Relaxed structures: R-3m KHoS2(0001) on I-42d AgGaSe2(101)

8 cells of KHoS2(0001) on 3 of AgGaSe2(101), with [1-100] along [11-1]; the film is strained by +3.2% and −2.1% in the plane and −0.2% along its normal. The learned potential PET-MAD placed the film on the substrate, for up to three pairs of terminations. DFT then relaxed up to 6 Å on each side of the interface, with the rest of the substrate held and the rest of the film rigid, and the same atoms of each slab alone.

The interface (30 Ag, 30 Ga, 24 Ho, 24 K, 48 S and 60 Se atoms), relaxed in r2SCAN+rVV10:
216
Lattice="-2.9908 6.2408 0 -14.9538 -6.2408 0 0 0 64" pbc="T T F"
Se -14.061 0.16 7.732
Se -8.079 0.16 7.732
Se -2.098 0.16 7.732
Ag -12.154 -1.287 8.278
Ag -6.172 -1.287 8.278
Ag -3.182 4.954 8.278
Ag -15.261 -4.776 9.065
Ag -12.27 1.465 9.065
Ag -6.289 1.465 9.065
Se -16.313 -2.357 9.558
Se -10.332 -2.358 9.558
Se -7.341 3.883 9.558
Ga -14.873 -0.385 9.893
Ga -8.891 -0.385 9.893
Ga -2.91 -0.385 9.893
Se -13.243 -4.753 10.667
Se -10.252 1.488 10.667
Se -4.271 1.488 10.667
Ga -11.958 -2.797 11.308
Ga -8.967 3.444 11.308
Ga -2.985 3.444 11.308
Se -13.462 -0.981 11.792
Se -7.48 -0.981 11.792
Se -4.489 5.259 11.792
Ag -14.954 -5.225 12.613
Ag -11.963 1.016 12.613
Ag -5.981 1.016 12.613
Se -10.652 -3.307 13.269
Se -7.661 2.934 13.269
Se -1.679 2.934 13.269
Ag -14.954 -1.388 13.926
Ag -8.972 -1.388 13.926
Ag -5.981 4.853 13.926
Se -16.449 0.619 14.743
Se -10.468 0.619 14.743
Se -4.486 0.619 14.743
Ga -11.963 -3.792 15.238
Ga -8.972 2.449 15.238
Ga -2.991 2.449 15.238
Se -13.274 -1.873 15.894
Se -7.293 -1.873 15.894
Se -4.302 4.367 15.894
Ga -14.954 -6.196 16.551
Ga -11.963 0.045 16.551
Ga -5.981 0.045 16.551
Se -10.468 -4.365 17.045
Se -7.477 1.875 17.045
Se -1.495 1.875 17.045
Ag -14.954 -2.359 17.863
Ag -8.972 -2.359 17.863
Ag -5.981 3.882 17.863
Se -16.633 -0.44 18.519
Se -10.652 -0.44 18.519
Se -4.67 -0.44 18.519
Ag -11.963 -4.762 19.176
Ag -8.972 1.478 19.176
Ag -2.991 1.478 19.176
Se -13.458 -2.756 19.993
Se -7.477 -2.756 19.993
Se -4.486 3.485 19.993
Ga -11.963 -0.925 20.488
Ga -5.981 -0.925 20.488
Ga -2.991 5.315 20.488
Se -13.274 0.993 21.144
Se -7.293 0.993 21.144
Se -1.311 0.993 21.144
Ga -14.954 -3.329 21.8
Ga -8.972 -3.329 21.8
Ga -5.981 2.912 21.8
Se -16.449 -1.499 22.295
Se -10.468 -1.499 22.295
Se -4.486 -1.499 22.295
Ag -14.954 0.508 23.113
Ag -8.972 0.508 23.113
Ag -2.991 0.508 23.113
Se -13.642 -3.815 23.769
Se -10.652 2.426 23.769
Se -4.67 2.426 23.769
Ag -11.963 -1.896 24.425
Ag -5.981 -1.896 24.425
Ag -2.991 4.345 24.425
Se -13.458 0.111 25.243
Se -7.477 0.111 25.243
Se -1.495 0.111 25.243
Ga -14.954 -4.3 25.738
Ga -11.963 1.941 25.738
Ga -5.981 1.941 25.738
Se -16.265 -2.381 26.394
Se -10.284 -2.381 26.394
Se -7.293 3.86 26.394
Ga -14.954 -0.463 27.05
Ga -8.972 -0.463 27.05
Ga -2.991 -0.463 27.05
Se -13.458 -4.873 27.545
Se -10.468 1.368 27.545
Se -4.486 1.368 27.545
Ag -2.98 3.362 28.401
Ag -11.899 -2.9 28.477
Ag -8.898 3.31 28.54
Se -13.659 -0.963 29.027
Se -7.699 -0.972 29.012
Se -4.622 5.341 28.973
Ag -14.725 -5.436 29.785
Ag -5.733 0.637 29.756
Ag -11.766 0.741 29.763
Se -16.285 -3.368 30.387
Se -10.282 -3.376 30.491
Se -7.18 2.766 30.464
Ga -5.922 4.775 30.914
Ga -14.927 -1.402 31.045
Ga -8.963 -1.339 31.071
Ga -9.514 2.567 31.122
Ga -12.33 -3.68 31.584
Ga -3.26 2.368 31.624
Se -4.274 0.27 31.903
Se -16.272 0.4 31.923
Se -10.322 0.409 31.919
Se -7.264 -1.959 32.586
Se -4.369 4.14 32.621
Se -13.464 -2.06 32.794
K -6.762 3.807 35.016
K -14.18 0.641 35.057
K -10.474 2.139 35.068
K -2.925 5.503 35.106
S -12.248 -3.517 36.981
S -8.508 -1.96 36.985
S -15.612 -1.147 36.992
S -4.769 -0.38 36.987
S -11.893 0.383 36.984
S -1.036 1.205 37.02
S -8.146 1.963 36.966
S -4.407 3.554 36.957
Ho -9.918 -3.758 38.44
Ho -6.18 -2.19 38.431
Ho -13.268 -1.455 38.422
Ho -2.451 -0.621 38.438
Ho -9.523 0.106 38.409
Ho -5.792 1.686 38.393
Ho -2.071 3.252 38.418
Ho -13.657 -5.302 38.463
S -14.678 -3.236 39.921
S -10.932 -1.688 39.908
S -7.196 -0.117 39.899
S -14.286 0.636 39.918
S -3.47 1.449 39.908
S -10.549 2.193 39.903
S -6.814 3.761 39.905
S -3.08 5.327 39.919
K -12.347 -3.519 42.052
K -8.609 -1.958 42.052
K -15.712 -1.178 42.052
K -4.87 -0.398 42.052
K -11.973 0.382 42.052
K -1.132 1.162 42.052
K -8.235 1.942 42.052
K -4.497 3.502 42.052
S -13.705 -5.336 44.214
S -9.966 -3.776 44.214
S -6.228 -2.216 44.214
S -13.331 -1.436 44.214
S -2.49 -0.656 44.214
S -9.593 0.125 44.214
S -5.854 1.685 44.214
S -2.116 3.245 44.214
Ho -14.716 -3.259 45.68
Ho -10.977 -1.698 45.68
Ho -7.239 -0.138 45.68
Ho -14.342 0.642 45.68
Ho -3.5 1.422 45.68
Ho -10.603 2.202 45.68
Ho -6.865 3.762 45.68
Ho -3.126 5.323 45.68
S -12.36 -3.522 47.146
S -8.622 -1.961 47.146
S -15.725 -1.181 47.146
S -4.883 -0.401 47.146
S -11.986 0.379 47.146
S -1.145 1.159 47.146
S -8.248 1.939 47.146
S -4.509 3.499 47.146
K -13.718 -5.339 49.308
K -9.98 -3.779 49.308
K -6.241 -2.218 49.308
K -13.344 -1.438 49.308
K -2.503 -0.658 49.308
K -9.606 0.122 49.308
K -5.867 1.682 49.308
K -2.129 3.242 49.308
S -14.735 -3.281 51.439
S -10.996 -1.72 51.439
S -7.258 -0.16 51.439
S -14.378 0.651 51.441
S -3.519 1.4 51.439
S -10.639 2.211 51.441
S -6.901 3.771 51.441
S -3.162 5.332 51.441
Ho -15.752 -1.204 52.911
Ho -12.014 0.356 52.911
Ho -8.275 1.916 52.911
Ho -4.537 3.476 52.911
Ho -12.399 -3.508 52.953
Ho -8.661 -1.948 52.953
Ho -4.922 -0.387 52.953
Ho -1.184 1.173 52.953
S -13.78 -5.359 54.433
S -10.041 -3.799 54.433
S -6.303 -2.239 54.433
S -13.424 -1.452 54.398
S -2.564 -0.678 54.433
S -9.685 0.109 54.398
S -5.947 1.669 54.398
S -2.208 3.229 54.398
K -14.443 0.592 56.275
K -10.704 2.152 56.275
K -6.966 3.712 56.275
K -3.227 5.273 56.275

The strained slab of R-3m KHoS2(0001) alone (24 Ho, 24 K and 48 S atoms), relaxed in r2SCAN+rVV10:
96
Lattice="-2.9908 6.2408 0 -14.9538 -6.2408 0 0 0 34.56" pbc="T T F"
K -14.235 0.688 6.737
K -10.497 2.248 6.737
K -6.758 3.809 6.737
K -3.021 5.37 6.737
S -15.65 -1.161 8.546
S -11.912 0.399 8.546
S -8.173 1.96 8.546
S -4.434 3.52 8.547
S -12.277 -3.503 8.574
S -8.538 -1.942 8.575
S -4.8 -0.382 8.575
S -1.062 1.178 8.575
Ho -13.682 -5.308 10.046
Ho -9.944 -3.748 10.046
Ho -6.206 -2.187 10.046
Ho -13.291 -1.451 10.012
Ho -2.467 -0.627 10.046
Ho -9.553 0.109 10.013
Ho -5.814 1.67 10.013
Ho -2.076 3.23 10.013
S -14.7 -3.24 11.499
S -10.962 -1.68 11.499
S -7.224 -0.119 11.499
S -14.312 0.634 11.496
S -3.485 1.441 11.5
S -10.574 2.194 11.496
S -6.836 3.754 11.497
S -3.097 5.315 11.497
K -12.366 -3.52 13.653
K -8.627 -1.96 13.653
K -15.73 -1.18 13.653
K -4.889 -0.4 13.653
K -11.992 0.38 13.653
K -1.15 1.161 13.653
K -8.254 1.941 13.653
K -4.515 3.501 13.653
S -13.723 -5.338 15.815
S -9.985 -3.777 15.815
S -6.247 -2.217 15.815
S -13.35 -1.437 15.815
S -2.508 -0.657 15.815
S -9.611 0.123 15.815
S -5.873 1.683 15.815
S -2.134 3.243 15.815
Ho -14.734 -3.26 17.281
Ho -10.995 -1.7 17.281
Ho -7.257 -0.14 17.281
Ho -14.36 0.64 17.281
Ho -3.519 1.42 17.281
Ho -10.622 2.201 17.281
Ho -6.883 3.761 17.281
Ho -3.145 5.321 17.281
S -12.379 -3.523 18.747
S -8.64 -1.963 18.747
S -15.743 -1.183 18.747
S -4.902 -0.403 18.747
S -12.005 0.377 18.747
S -1.163 1.157 18.747
S -8.266 1.938 18.747
S -4.528 3.498 18.747
K -13.736 -5.34 20.909
K -9.998 -3.78 20.909
K -6.26 -2.22 20.909
K -13.363 -1.44 20.909
K -2.521 -0.66 20.909
K -9.624 0.12 20.909
K -5.886 1.681 20.909
K -2.147 3.241 20.909
S -14.753 -3.282 23.04
S -11.015 -1.722 23.04
S -7.276 -0.162 23.04
S -14.396 0.649 23.042
S -3.538 1.398 23.04
S -10.658 2.21 23.042
S -6.919 3.77 23.042
S -3.181 5.33 23.042
Ho -15.771 -1.206 24.512
Ho -12.032 0.354 24.512
Ho -8.294 1.915 24.512
Ho -4.555 3.475 24.512
Ho -12.418 -3.509 24.554
Ho -8.679 -1.949 24.554
Ho -4.941 -0.389 24.554
Ho -1.202 1.171 24.554
S -13.798 -5.36 26.034
S -10.06 -3.8 26.034
S -6.321 -2.24 26.034
S -13.442 -1.453 25.999
S -2.583 -0.68 26.034
S -9.704 0.107 25.999
S -5.965 1.667 25.999
S -2.227 3.227 25.999
K -14.461 0.591 27.876
K -10.723 2.151 27.876
K -6.984 3.711 27.876
K -3.246 5.271 27.876

The interface (30 Ag, 30 Ga, 24 Ho, 24 K, 48 S and 60 Se atoms), relaxed in r2SCAN+rVV10:
216
Lattice="-2.9908 6.2408 0 -14.9538 -6.2408 0 0 0 64" pbc="T T F"
Se -16.352 -2.275 7.754
Se -10.371 -2.275 7.754
Se -7.38 3.966 7.754
Se -13.336 -4.644 8.574
Se -10.345 1.597 8.574
Se -4.364 1.597 8.574
Ga -15.307 -0.515 8.843
Ga -9.325 -0.515 8.843
Ga -3.344 -0.515 8.843
Ga -11.962 -2.857 9.429
Ga -8.971 3.384 9.429
Ga -2.99 3.384 9.429
Se -13.319 -0.884 10.058
Se -7.338 -0.884 10.058
Se -4.347 5.357 10.058
Ag -14.793 -5.023 10.73
Ag -11.802 1.218 10.73
Ag -5.821 1.218 10.73
Se -10.681 -3.306 11.448
Se -7.69 2.935 11.448
Se -1.709 2.935 11.448
Ag -14.954 -1.395 12.069
Ag -8.972 -1.395 12.069
Ag -5.982 4.845 12.069
Se -16.449 0.619 12.924
Se -10.468 0.619 12.924
Se -4.486 0.619 12.924
Ga -11.963 -3.792 13.419
Ga -8.972 2.449 13.419
Ga -2.991 2.449 13.419
Se -13.274 -1.873 14.075
Se -7.293 -1.873 14.075
Se -4.302 4.367 14.075
Ga -14.954 -6.196 14.731
Ga -11.963 0.045 14.731
Ga -5.981 0.045 14.731
Se -10.468 -4.365 15.226
Se -7.477 1.875 15.226
Se -1.495 1.875 15.226
Ag -14.954 -2.359 16.044
Ag -8.972 -2.359 16.044
Ag -5.981 3.882 16.044
Se -16.633 -0.44 16.7
Se -10.652 -0.44 16.7
Se -4.67 -0.44 16.7
Ag -11.963 -4.762 17.356
Ag -8.972 1.478 17.356
Ag -2.991 1.478 17.356
Se -13.458 -2.756 18.174
Se -7.477 -2.756 18.174
Se -4.486 3.485 18.174
Ga -11.963 -0.925 18.669
Ga -5.981 -0.925 18.669
Ga -2.991 5.315 18.669
Se -13.274 0.993 19.325
Se -7.293 0.993 19.325
Se -1.311 0.993 19.325
Ga -14.954 -3.329 19.981
Ga -8.972 -3.329 19.981
Ga -5.981 2.912 19.981
Se -16.449 -1.499 20.476
Se -10.468 -1.499 20.476
Se -4.486 -1.499 20.476
Ag -14.954 0.508 21.294
Ag -8.972 0.508 21.294
Ag -2.991 0.508 21.294
Se -13.642 -3.815 21.95
Se -10.652 2.426 21.95
Se -4.67 2.426 21.95
Ag -11.963 -1.896 22.606
Ag -5.981 -1.896 22.606
Ag -2.991 4.345 22.606
Se -13.458 0.111 23.424
Se -7.477 0.111 23.424
Se -1.495 0.111 23.424
Ga -14.954 -4.3 23.919
Ga -11.963 1.941 23.919
Ga -5.981 1.941 23.919
Se -16.265 -2.381 24.575
Se -10.284 -2.381 24.575
Se -7.293 3.86 24.575
Ga -14.954 -0.463 25.231
Ga -8.972 -0.463 25.231
Ga -2.991 -0.463 25.231
Se -13.458 -4.873 25.726
Se -10.468 1.368 25.726
Se -4.486 1.368 25.726
Ag -11.963 -2.867 26.543
Ag -8.972 3.374 26.543
Ag -2.991 3.374 26.543
Se -13.642 -0.948 27.2
Se -7.661 -0.948 27.2
Se -4.67 5.293 27.2
Ag -6.001 0.977 27.831
Ag -14.905 -5.32 27.883
Ag -11.923 0.946 27.887
Se -1.48 2.943 28.648
Se -10.441 -3.275 28.693
Se -7.502 2.959 28.704
Ga -6.006 4.78 29.148
Ga -14.936 -1.466 29.154
Ga -8.954 -1.444 29.184
Se -16.189 0.489 29.835
Se -4.358 0.461 29.812
Se -10.233 0.513 29.87
Ga -2.992 2.352 30.447
Ga -11.809 -3.893 30.604
Ga -8.873 2.402 30.636
Se -13.291 -1.937 30.911
Se -4.401 4.295 30.911
Se -7.363 -1.886 30.984
Ag -0.258 0.382 31.404
Ag -12.22 0.44 31.489
Ag -6.342 0.574 31.493
Ag -15.19 -3.058 31.985
Ag -9.076 -3.08 32.319
Ag -6.085 3.302 32.437
Se -2.137 1.73 32.566
Se -11.046 -4.492 32.774
Se -8.097 1.937 32.836
K -11.843 -2.059 35.048
K -8.031 -0.608 35.028
K -4.29 0.992 35.049
K -15.486 -3.636 35.211
S -9.479 -2.391 36.911
S -5.723 -0.831 36.92
S -9.079 1.499 36.925
S -5.34 3.076 36.928
S -13.184 -3.93 36.988
S -16.556 -1.584 37.006
S -12.832 -0.041 36.975
S -1.988 0.739 36.966
Ho -14.587 -5.783 38.423
Ho -10.843 -4.224 38.399
Ho -7.108 -2.68 38.363
Ho -3.376 -1.114 38.382
Ho -10.486 -0.293 38.403
Ho -6.755 1.262 38.391
Ho -3.02 2.832 38.424
Ho -14.223 -1.84 38.456
S -15.614 -3.7 39.901
S -11.853 -2.135 39.894
S -8.126 -0.594 39.858
S -15.24 0.228 39.909
S -4.405 0.971 39.87
S -11.493 1.778 39.873
S -7.773 3.327 39.862
S -4.044 4.893 39.889
K -13.289 -3.963 42.027
K -9.551 -2.403 42.027
K -16.654 -1.623 42.027
K -5.812 -0.843 42.027
K -12.915 -0.062 42.027
K -2.074 0.718 42.027
K -9.177 1.498 42.027
K -5.439 3.058 42.027
S -14.647 -5.781 44.189
S -10.909 -4.22 44.189
S -7.17 -2.66 44.189
S -14.273 -1.88 44.189
S -3.432 -1.1 44.189
S -10.535 -0.32 44.189
S -6.796 1.24 44.189
S -3.058 2.801 44.189
Ho -15.658 -3.703 45.655
Ho -11.919 -2.143 45.655
Ho -8.181 -0.583 45.655
Ho -15.284 0.198 45.655
Ho -4.442 0.978 45.655
Ho -11.545 1.758 45.655
Ho -7.807 3.318 45.655
Ho -4.068 4.878 45.655
S -13.302 -3.966 47.121
S -9.564 -2.406 47.121
S -16.667 -1.626 47.121
S -5.825 -0.845 47.121
S -12.928 -0.065 47.121
S -2.087 0.715 47.121
S -9.19 1.495 47.121
S -5.451 3.055 47.121
K -14.66 -5.783 49.283
K -10.922 -4.223 49.283
K -7.183 -2.663 49.283
K -14.286 -1.883 49.283
K -3.445 -1.103 49.283
K -10.548 -0.322 49.283
K -6.809 1.238 49.283
K -3.071 2.798 49.283
S -15.694 -3.694 51.416
S -11.955 -2.134 51.416
S -8.217 -0.573 51.416
S -15.303 0.176 51.414
S -4.478 0.987 51.416
S -11.564 1.736 51.414
S -7.826 3.296 51.414
S -4.087 4.856 51.414
Ho -13.33 -3.989 52.886
Ho -9.591 -2.429 52.886
Ho -16.706 -1.612 52.928
Ho -5.853 -0.869 52.886
Ho -12.967 -0.052 52.928
Ho -2.114 0.692 52.886
Ho -9.229 1.509 52.928
Ho -5.49 3.069 52.928
S -14.74 -5.796 54.373
S -11.001 -4.236 54.373
S -7.263 -2.676 54.373
S -14.348 -1.903 54.408
S -3.524 -1.116 54.373
S -10.61 -0.342 54.408
S -6.871 1.218 54.408
S -3.133 2.778 54.408
K -15.759 -3.753 56.25
K -12.02 -2.193 56.25
K -8.282 -0.632 56.25
K -4.543 0.928 56.25
